Relaxed structures from a DFT study of Hf on Si's site at the extrinsic stacking fault on (111) in SiC (F-43m)

They can include metastable forms and reference structures, such as a clean host or a free molecule. Learned potentials proposed many of the starting structures, and made any amorphous part.

A guest at one site (C120HfSi119), relaxed in r2SCAN:
240
Lattice="9.2414 -5.3355 0 0 10.671 0 0 0 25.1666" pbc="T T T"
C 3.081 -0.187 1.808
C 1.379 2.761 1.808
C 4.783 2.761 1.808
C 7.671 -2.659 1.876
C 0.005 0.003 1.877
C 6.156 0.003 1.877
C 9.219 0.022 1.876
C 7.731 2.677 1.876
C 3.081 5.33 1.877
C 6.184 5.357 1.876
C 1.533 7.973 1.876
C 4.628 7.973 1.876
Si 6.161 -3.557 2.507
Si 9.2 -3.547 2.5
Si 4.633 -0.93 2.5
Si 7.695 -0.885 2.506
Hf 3.081 1.779 2.511
Si 6.203 1.789 2.5
Si 1.511 4.477 2.5
Si 4.651 4.477 2.5
Si 7.708 4.45 2.506
Si 0 7.114 2.507
Si 3.081 7.107 2.506
Si 1.529 9.741 2.5
C 6.161 -3.557 4.399
C 1.54 -0.889 4.397
C 4.621 -0.889 4.397
C 7.701 -0.889 4.397
C 0 1.778 4.397
C 6.161 1.778 4.397
C 1.541 4.447 4.397
C 4.621 4.447 4.397
C 7.702 4.447 4.397
C 0 7.114 4.399
C 3.081 7.114 4.397
C 3.081 1.779 4.603
Si 3.081 -1.778 5.026
Si 6.163 -1.779 5.028
Si 7.703 0.888 5.028
Si 0 3.557 5.026
Si 6.161 3.557 5.026
Si 9.24 3.556 5.028
Si 1.541 6.227 5.028
Si 4.621 6.227 5.028
Si 7.7 6.224 5.028
Si 1.525 0.881 5.071
Si 4.636 0.881 5.071
Si 3.081 3.575 5.071
C 3.081 -1.777 6.916
C 6.164 -1.779 6.917
C 1.524 0.88 6.949
C 4.638 0.88 6.949
C 7.703 0.887 6.917
C 0.001 3.556 6.916
C 3.081 3.577 6.949
C 6.16 3.556 6.916
C 9.239 3.557 6.917
C 1.541 6.228 6.917
C 4.62 6.228 6.917
C 7.7 6.223 6.917
Si 4.622 -2.666 7.543
Si 7.703 -2.67 7.543
Si 7.7 2.666 7.543
Si 0.003 5.336 7.543
Si 6.159 5.336 7.543
Si 1.539 8.005 7.543
Si 3.081 -0.002 7.554
Si 6.171 -0.006 7.559
Si 1.539 2.669 7.554
Si 4.623 2.669 7.554
Si 3.081 5.347 7.559
Si 9.232 5.33 7.559
C 4.621 -2.666 9.43
C 7.702 -2.669 9.43
C 3.081 -0.001 9.437
C 6.167 -0.003 9.441
C 1.539 2.668 9.437
C 4.622 2.668 9.437
C 7.7 2.667 9.43
C 0.002 5.335 9.43
C 3.081 5.343 9.441
C 6.16 5.335 9.43
C 9.235 5.332 9.441
C 1.54 8.005 9.43
Si 6.161 -3.557 10.062
Si 9.24 -3.558 10.066
Si 4.623 -0.89 10.066
Si 7.705 -0.891 10.066
Si 3.081 1.779 10.066
Si 6.163 1.777 10.066
Si 1.541 4.448 10.066
Si 4.62 4.448 10.066
Si 7.698 4.444 10.066
Si 0 7.114 10.062
Si 3.081 7.119 10.066
Si 1.539 9.781 10.066
C 6.161 -3.557 11.954
C 1.54 -0.889 11.956
C 4.622 -0.889 11.956
C 7.704 -0.89 11.957
C 0 1.778 11.956
C 3.081 1.779 11.956
C 6.162 1.778 11.956
C 1.541 4.447 11.956
C 4.621 4.447 11.956
C 7.699 4.445 11.957
C 0 7.114 11.954
C 3.081 7.117 11.957
Si 4.621 -2.667 12.58
Si 7.702 -2.668 12.58
Si -0.001 -0.001 12.579
Si 3.081 0 12.579
Si 6.162 -0.001 12.579
Si 1.54 2.668 12.579
Si 4.621 2.668 12.579
Si 7.701 2.667 12.58
Si 0.001 5.336 12.58
Si 3.081 5.337 12.579
Si 6.161 5.336 12.58
Si 1.54 8.004 12.58
C 4.621 -2.668 14.464
C 7.701 -2.668 14.464
C 0 0 14.464
C 3.081 0 14.463
C 6.162 0 14.464
C 1.54 2.668 14.463
C 4.621 2.668 14.463
C 7.702 2.668 14.464
C 0 5.336 14.464
C 3.081 5.336 14.464
C 6.161 5.336 14.464
C 1.54 8.003 14.464
Si 7.701 -4.446 15.095
Si 3.081 -1.779 15.095
Si 6.161 -1.779 15.095
Si 1.541 0.889 15.094
Si 4.621 0.889 15.094
Si 7.702 0.889 15.095
Si 0 3.557 15.095
Si 3.081 3.557 15.094
Si 6.161 3.557 15.095
Si 1.54 6.225 15.095
Si 4.621 6.225 15.095
Si 0 8.893 15.095
C 7.701 -4.446 16.985
C 3.081 -1.779 16.986
C 6.161 -1.778 16.985
C 1.541 0.89 16.984
C 4.621 0.89 16.984
C 7.701 0.89 16.985
C 0 3.557 16.986
C 3.081 3.557 16.984
C 6.161 3.557 16.986
C 1.54 6.225 16.985
C 4.621 6.225 16.985
C 0 8.893 16.985
Si 4.621 -2.668 17.61
Si 7.701 -2.668 17.61
Si 0.001 0.001 17.608
Si 3.081 0 17.609
Si 6.16 0.001 17.608
Si 1.541 2.668 17.609
Si 4.621 2.668 17.609
Si 7.702 2.668 17.61
Si 0 5.336 17.61
Si 3.081 5.335 17.608
Si 6.161 5.336 17.61
Si 1.54 8.003 17.61
C 4.621 -2.668 19.495
C 7.701 -2.667 19.495
C 0.002 0.001 19.492
C 3.081 0 19.494
C 6.159 0.001 19.492
C 1.541 2.668 19.494
C 4.621 2.668 19.494
C 7.702 2.668 19.495
C 0 5.336 19.495
C 3.081 5.334 19.492
C 6.162 5.336 19.495
C 1.541 8.003 19.495
Si 6.161 -3.557 20.123
Si 1.541 -0.889 20.12
Si 4.621 -0.889 20.12
Si 7.698 -0.887 20.118
Si 0 1.779 20.12
Si 3.081 1.779 20.121
Si 6.161 1.779 20.12
Si 1.541 4.446 20.12
Si 4.621 4.446 20.12
Si 7.705 4.448 20.118
Si 0 7.114 20.123
Si 3.081 7.11 20.118
C 6.161 -3.557 22.01
C 1.542 -0.89 22.006
C 4.619 -0.89 22.006
C 7.694 -0.885 22.001
C 0 1.78 22.006
C 3.081 1.779 22.008
C 6.161 1.78 22.006
C 1.539 4.445 22.006
C 4.622 4.445 22.006
C 7.709 4.451 22.001
C 0 7.114 22.01
C 3.081 7.106 22.001
Si 7.704 -4.444 22.635
Si 6.158 -1.777 22.635
Si 9.232 -1.773 22.621
Si 1.54 0.889 22.633
Si 4.621 0.889 22.633
Si 7.699 0.891 22.635
Si 3.081 3.557 22.633
Si 6.171 3.563 22.621
Si 1.54 6.222 22.635
Si 4.621 6.222 22.635
Si 0.003 8.894 22.635
Si 3.081 8.881 22.621
C 7.706 -4.442 24.524
C 6.155 -1.777 24.524
C 9.22 -1.766 24.496
C 1.541 0.89 24.523
C 4.62 0.89 24.523
C 7.697 0.894 24.524
C 3.081 3.556 24.523
C 6.182 3.569 24.496
C 1.539 6.219 24.524
C 4.623 6.219 24.524
C 0.007 8.894 24.524
C 3.081 8.868 24.496
Si 3.081 -0.034 25.122
Si 1.511 2.685 25.122
Si 4.65 2.685 25.122
Si 7.694 -2.662 25.15
Si 0.003 0.002 25.153
Si 6.159 0.002 25.153
Si 9.233 0.004 25.15
Si 7.709 2.673 25.15
Si 3.081 5.333 25.153
Si 6.169 5.339 25.15
Si 1.541 7.994 25.15
Si 4.62 7.994 25.15

A guest at one site (C120HfSi119), relaxed in r2SCAN:
240
Lattice="9.2414 -5.3355 0 0 10.671 0 0 0 25.1666" pbc="T T T"
C 4.621 -2.667 1.881
C 7.701 -2.667 1.882
C 3.081 0 1.882
C 6.161 0 1.883
C 1.54 2.668 1.882
C 4.621 2.668 1.881
C 7.701 2.668 1.882
C 0 5.336 1.881
C 3.081 5.336 1.883
C 6.161 5.335 1.882
C 1.541 8.003 1.882
C 0 0 2.089
Si 6.161 -3.557 2.511
Si 4.623 -0.89 2.513
Si 7.701 -0.887 2.513
Si 3.081 1.779 2.511
Si 6.159 1.778 2.513
Si 1.54 4.449 2.513
Si 4.619 4.445 2.513
Si 0 7.114 2.511
Si 3.083 7.113 2.513
Si 1.555 -0.898 2.555
Si 0 1.796 2.555
Si 7.686 4.438 2.555
C 6.162 -3.558 4.4
C 1.557 -0.899 4.434
C 4.623 -0.891 4.402
C 7.702 -0.886 4.402
C 0 1.798 4.434
C 3.079 1.778 4.4
C 6.158 1.778 4.402
C 1.539 4.449 4.402
C 4.619 4.444 4.402
C 7.684 4.437 4.434
C 0 7.116 4.4
C 3.083 7.114 4.402
Si 7.7 -4.445 5.039
Si 3.091 -1.784 5.044
Si 6.163 -1.779 5.028
Si 1.542 0.89 5.039
Si 4.619 0.887 5.028
Si 7.7 0.892 5.028
Si 0 3.569 5.044
Si 3.078 3.557 5.028
Si 6.151 3.551 5.044
Si 1.541 6.227 5.028
Si 4.622 6.223 5.028
Si 0 8.891 5.039
C 7.7 -4.446 6.923
C 3.087 -1.782 6.927
C 6.162 -1.779 6.916
C 1.541 0.89 6.923
C 4.62 0.888 6.916
C 7.701 0.891 6.916
C 0 3.564 6.927
C 3.079 3.557 6.916
C 6.155 3.554 6.927
C 1.541 6.226 6.916
C 4.622 6.224 6.916
C 0 8.892 6.923
Si 4.625 -2.67 7.547
Si 7.702 -2.666 7.546
Si 0 0 7.546
Si 3.082 -0.001 7.546
Si 6.161 0 7.542
Si 1.54 2.67 7.546
Si 4.617 2.666 7.547
Si 7.699 2.668 7.546
Si 0 5.34 7.547
Si 3.08 5.336 7.542
Si 6.16 5.334 7.546
Si 1.542 8.003 7.546
C 4.623 -2.669 9.431
C 7.701 -2.667 9.431
C 0 0 9.431
C 3.081 0 9.431
C 6.161 0 9.428
C 1.54 2.669 9.431
C 4.618 2.667 9.431
C 7.701 2.668 9.431
C 0 5.338 9.431
C 3.08 5.336 9.428
C 6.16 5.335 9.431
C 1.541 8.003 9.431
Si 6.162 -3.557 10.062
Si 1.541 -0.889 10.061
Si 4.621 -0.89 10.061
Si 7.701 -0.888 10.061
Si 0 1.779 10.061
Si 3.08 1.778 10.062
Si 6.16 1.778 10.061
Si 1.54 4.447 10.061
Si 4.62 4.446 10.061
Si 7.701 4.446 10.061
Si 0 7.115 10.062
Si 3.081 7.114 10.061
C 6.161 -3.557 11.952
C 1.54 -0.889 11.952
C 4.621 -0.889 11.951
C 7.701 -0.889 11.951
C 0 1.779 11.952
C 3.08 1.778 11.952
C 6.161 1.778 11.951
C 1.54 4.447 11.951
C 4.62 4.446 11.951
C 7.701 4.446 11.952
C 0 7.115 11.952
C 3.081 7.114 11.951
Si 4.621 -2.668 12.575
Si 7.701 -2.667 12.575
Si 0 0 12.575
Si 3.081 0 12.575
Si 6.161 0 12.575
Si 1.54 2.668 12.575
Si 4.62 2.668 12.575
Si 7.701 2.668 12.575
Si 0 5.336 12.575
Si 3.08 5.336 12.575
Si 6.161 5.336 12.575
Si 1.54 8.003 12.575
C 4.621 -2.667 14.46
C 7.701 -2.668 14.459
C 0 0 14.46
C 3.081 0.001 14.459
C 6.161 0 14.46
C 1.541 2.668 14.459
C 4.621 2.668 14.46
C 7.701 2.668 14.459
C 0 5.336 14.46
C 3.081 5.336 14.46
C 6.161 5.336 14.459
C 1.54 8.003 14.459
Si 7.701 -4.446 15.09
Si 3.08 -1.778 15.089
Si 6.161 -1.778 15.091
Si 1.54 0.89 15.09
Si 4.621 0.889 15.091
Si 7.701 0.889 15.091
Si 0 3.557 15.089
Si 3.081 3.557 15.091
Si 6.162 3.558 15.089
Si 1.54 6.225 15.091
Si 4.62 6.225 15.091
Si 0 8.893 15.09
C 7.701 -4.446 16.981
C 3.079 -1.777 16.979
C 6.16 -1.778 16.982
C 1.54 0.89 16.981
C 4.621 0.89 16.982
C 7.701 0.889 16.982
C 0 3.555 16.979
C 3.081 3.558 16.982
C 6.163 3.558 16.979
C 1.54 6.224 16.982
C 4.62 6.225 16.982
C 0 8.893 16.981
Si 4.617 -2.665 17.603
Si 7.701 -2.668 17.605
Si 0 0 17.606
Si 3.08 0 17.605
Si 6.161 0 17.608
Si 1.54 2.668 17.605
Si 4.624 2.67 17.603
Si 7.701 2.668 17.605
Si 0 5.332 17.603
Si 3.081 5.336 17.608
Si 6.161 5.336 17.605
Si 1.54 8.004 17.605
C 4.613 -2.663 19.485
C 7.7 -2.668 19.49
C 0 0 19.492
C 3.081 0.002 19.49
C 6.161 0 19.495
C 1.542 2.667 19.49
C 4.628 2.672 19.485
C 7.703 2.667 19.49
C 0 5.327 19.485
C 3.081 5.336 19.495
C 6.161 5.337 19.49
C 1.539 8.003 19.49
Si 6.151 -3.551 20.106
Si 1.541 -0.889 20.117
Si 4.618 -0.887 20.12
Si 7.701 -0.892 20.12
Si 0 1.779 20.117
Si 3.09 1.785 20.106
Si 6.164 1.78 20.12
Si 1.541 4.444 20.12
Si 4.623 4.449 20.12
Si 7.701 4.447 20.117
Si 0 7.103 20.106
Si 3.078 7.116 20.12
C 6.14 -3.544 21.981
C 1.539 -0.888 22.008
C 4.616 -0.884 22.008
C 7.7 -0.895 22.008
C 0 1.778 22.008
C 3.102 1.791 21.981
C 6.167 1.781 22.008
C 1.542 4.44 22.008
C 7.702 4.447 22.008
C 4.625 4.451 22.008
C 0 7.09 21.981
C 3.074 7.116 22.008
Si 7.672 -4.429 22.607
Si 3.078 -1.777 22.638
Si 6.153 -1.774 22.635
Si 1.57 0.907 22.607
Si 4.628 0.895 22.635
Si 7.702 0.881 22.635
Si 0 3.554 22.638
Si 3.089 3.561 22.635
Si 6.164 3.559 22.638
Si 1.54 6.216 22.635
Si 4.614 6.23 22.635
Si 0 8.859 22.607
C 7.54 -4.353 24.459
C 3.075 -1.775 24.528
C 6.139 -1.756 24.527
C 4.651 0.898 24.527
C 7.694 0.859 24.527
C 1.702 0.983 24.459
C 0 3.551 24.528
C 3.103 3.579 24.527
C 6.166 3.56 24.528
C 1.548 6.195 24.527
C 4.591 6.234 24.527
C 0 8.706 24.459
Si 4.614 -2.664 25.157
Si 7.672 -2.637 25.151
Hf 0 0 25.163
Si 3.122 0.011 25.151
Si 6.161 0 25.158
Si 7.689 2.627 25.151
Si 1.57 2.699 25.151
Si 4.627 2.672 25.157
Si 0 5.328 25.157
Si 3.081 5.336 25.158
Si 6.12 5.346 25.151
Si 1.552 7.962 25.151
